Relaxed point defects in Co2ZnSi (Fm-3m)

Each is one defect in a periodic cell, named by the atoms that it adds and removes. Nearby atoms may have rearranged, and its site needn't be the most stable one. Unless it was free, the lattice is the bulk crystal's, which may come from another functional.

One Co vacancy (Co31Si16Zn16), relaxed in PBEsol:
63
Lattice="-5.5513 5.5513 -5.5513 5.5513 5.5513 -5.5513 5.5513 -5.5513 -5.5513" pbc="T T T"
Co 4.189 4.189 -15.259
Zn 2.793 2.793 -13.886
Si 5.552 2.778 -13.879
Si 2.778 5.552 -13.879
Co 4.138 1.381 -12.465
Co 1.381 4.138 -12.465
Co 4.203 4.203 -12.53
Si 5.549 0.001 -11.102
Si 2.787 2.787 -11.114
Zn 5.559 2.793 -11.12
Si 0.001 5.549 -11.102
Zn 2.793 5.559 -11.12
Zn 2.632 0.144 -10.959
Zn 0.144 2.632 -10.959
Co 4.138 -1.363 -9.721
Co 4.24 1.388 -9.715
Co 6.939 1.388 -9.715
Co 9.638 1.388 -9.715
Co -1.363 4.138 -9.721
Co 4.138 4.138 -9.708
Co 1.388 4.24 -9.715
Co 1.388 6.939 -9.715
Co 1.388 9.638 -9.715
Zn 0.144 0.144 -8.47
Zn 2.632 2.632 -8.47
Zn 2.793 -2.783 -8.31
Si 5.552 -2.777 -8.324
Si 2.787 -0.011 -8.316
Zn 5.559 -0.017 -8.31
Zn -2.783 2.793 -8.31
Si -0.011 2.787 -8.316
Si 5.549 2.775 -8.328
Si 2.775 5.549 -8.328
Zn 5.534 5.534 -8.334
Si -2.777 5.552 -8.324
Zn -0.017 5.559 -8.31
Co 1.381 -1.363 -6.964
Co -1.363 1.381 -6.964
Co 4.138 1.394 -6.964
Co 1.394 4.138 -6.964
Co 4.124 4.124 -6.979
Co 4.189 -4.157 -6.914
Co 4.203 -1.428 -6.899
Co 1.388 1.388 -6.863
Co 6.939 1.388 -6.939
Co -4.157 4.189 -6.914
Co -1.428 4.203 -6.899
Co 1.388 6.939 -6.939
Si 2.778 -2.777 -5.55
Si 0.001 0.001 -5.554
Si -2.777 2.778 -5.55
Si 2.775 2.775 -5.554
Zn 5.534 2.768 -5.569
Zn 2.768 5.534 -5.569
Si 5.54 5.54 -5.562
Zn 2.793 -0.017 -5.544
Zn -0.017 2.793 -5.544
Co 1.388 -1.388 -4.163
Co -1.388 1.388 -4.163
Co 1.388 1.388 -4.163
Co 4.163 1.388 -4.163
Co 1.388 4.163 -4.163
Co 1.388 1.388 -1.464

One Zn vacancy (Co32Si16Zn15), relaxed in PBEsol:
63
Lattice="-5.5513 5.5513 -5.5513 5.5513 5.5513 -5.5513 5.5513 -5.5513 -5.5513" pbc="T T T"
Co 4.165 4.165 -15.266
Co 6.937 1.388 -12.488
Co 4.165 4.165 -12.49
Co 6.937 4.163 -12.488
Co 1.388 6.937 -12.488
Co 4.163 6.937 -12.488
Zn 2.776 0.01 -11.092
Zn 0.01 2.776 -11.092
Si 2.776 2.776 -11.06
Zn 5.541 2.776 -11.092
Zn 2.776 5.541 -11.092
Co 6.937 -1.386 -9.715
Co 1.422 1.422 -9.68
Co 4.129 1.422 -9.68
Co 6.939 1.386 -9.717
Co 9.715 1.386 -9.717
Co 1.422 4.129 -9.68
Co 4.129 4.129 -9.68
Co -1.386 6.937 -9.715
Co 1.386 6.939 -9.717
Co 1.386 9.715 -9.717
Zn 0.01 0.01 -8.327
Si 2.776 0.043 -8.327
Zn 5.541 0.01 -8.327
Si 8.327 0 -8.327
Si 0.043 2.776 -8.327
Si 5.508 2.776 -8.327
Zn 0.01 5.541 -8.327
Si 2.776 5.508 -8.327
Zn 5.541 5.541 -8.327
Si 0 8.327 -8.327
Co 1.422 1.422 -6.973
Co 4.129 1.422 -6.973
Co 1.422 4.129 -6.973
Co 4.129 4.129 -6.973
Co 4.165 -4.163 -6.937
Co 4.165 -1.388 -6.937
Co 6.937 -1.386 -6.939
Co -4.163 4.165 -6.937
Co -1.388 4.165 -6.937
Co -1.386 6.937 -6.939
Si 2.776 -2.776 -5.551
Si 0 0 -5.551
Zn 2.776 0.01 -5.562
Si 5.551 0 -5.551
Si -2.776 2.776 -5.551
Zn 0.01 2.776 -5.562
Si 2.776 2.776 -5.594
Zn 5.541 2.776 -5.562
Zn 2.776 5.541 -5.562
Si 0 5.551 -5.551
Co 1.388 -1.386 -4.165
Co 4.163 -1.386 -4.165
Co -1.386 1.388 -4.165
Co 1.386 1.386 -4.163
Co -1.386 4.163 -4.165
Zn 2.776 -2.776 -2.776
Si 2.776 0 -2.776
Zn -2.776 2.776 -2.776
Si 0 2.776 -2.776
Zn 2.776 2.776 -2.776
Co 1.386 1.386 -1.388
Si 0 0 0

One Si vacancy (Co32Si15Zn16, net moment 3.7 μB), relaxed in PBEsol:
63
Lattice="-5.5513 5.5513 -5.5513 5.5513 5.5513 -5.5513 5.5513 -5.5513 -5.5513" pbc="T T T"
Co 4.165 4.165 -15.212
Zn 2.792 2.792 -13.889
Co 4.138 1.374 -12.462
Co 1.374 4.138 -12.462
Co 4.207 4.207 -12.527
Si 2.796 2.797 -11.124
Zn 5.558 2.789 -11.12
Zn 2.788 5.558 -11.12
Zn 2.557 0.161 -10.942
Zn 0.161 2.557 -10.942
Co 4.138 -1.36 -9.729
Co 4.229 1.381 -9.722
Co 6.938 1.38 -9.723
Co 9.609 1.416 -9.687
Co -1.36 4.138 -9.729
Co 4.14 4.141 -9.714
Co 1.381 4.23 -9.722
Co 6.929 4.169 -9.716
Co 1.38 6.939 -9.723
Co 4.169 6.929 -9.716
Co 1.416 9.61 -9.687
Zn 0.161 0.161 -8.545
Zn 2.619 2.62 -8.483
Zn 2.792 -2.786 -8.311
Si 2.796 -0.022 -8.306
Zn 5.558 -0.018 -8.314
Si 8.321 0 -8.322
Zn -2.786 2.792 -8.311
Si -0.022 2.797 -8.306
Si 5.552 2.773 -8.33
Zn 5.526 5.527 -8.264
Zn -0.018 5.558 -8.314
Si 2.772 5.552 -8.33
Si -0.001 8.322 -8.322
Co 1.374 -1.36 -6.965
Co -1.36 1.374 -6.965
Co 4.14 1.388 -6.962
Co 1.388 4.141 -6.962
Co 4.071 4.071 -7.032
Co 4.165 -4.109 -6.938
Co 4.207 -1.424 -6.895
Co 1.381 1.381 -6.873
Co 6.929 1.387 -6.934
Co -4.11 4.165 -6.938
Co -1.425 4.207 -6.895
Co 1.387 6.929 -6.934
Si 2.77 -2.771 -5.552
Si -0.001 0 -5.551
Si 5.551 0 -5.552
Si -2.771 2.77 -5.552
Si 2.772 2.773 -5.551
Zn 5.526 2.838 -5.576
Zn 2.838 5.527 -5.576
Co 5.545 5.546 -5.557
Si 0 5.551 -5.552
Zn 2.788 -0.018 -5.544
Zn -0.018 2.789 -5.544
Co 1.38 1.38 -4.164
Co 4.169 1.387 -4.174
Co 1.387 4.169 -4.174
Si 2.78 0 -2.781
Si -0.001 2.78 -2.781
Co 1.416 1.416 -1.493
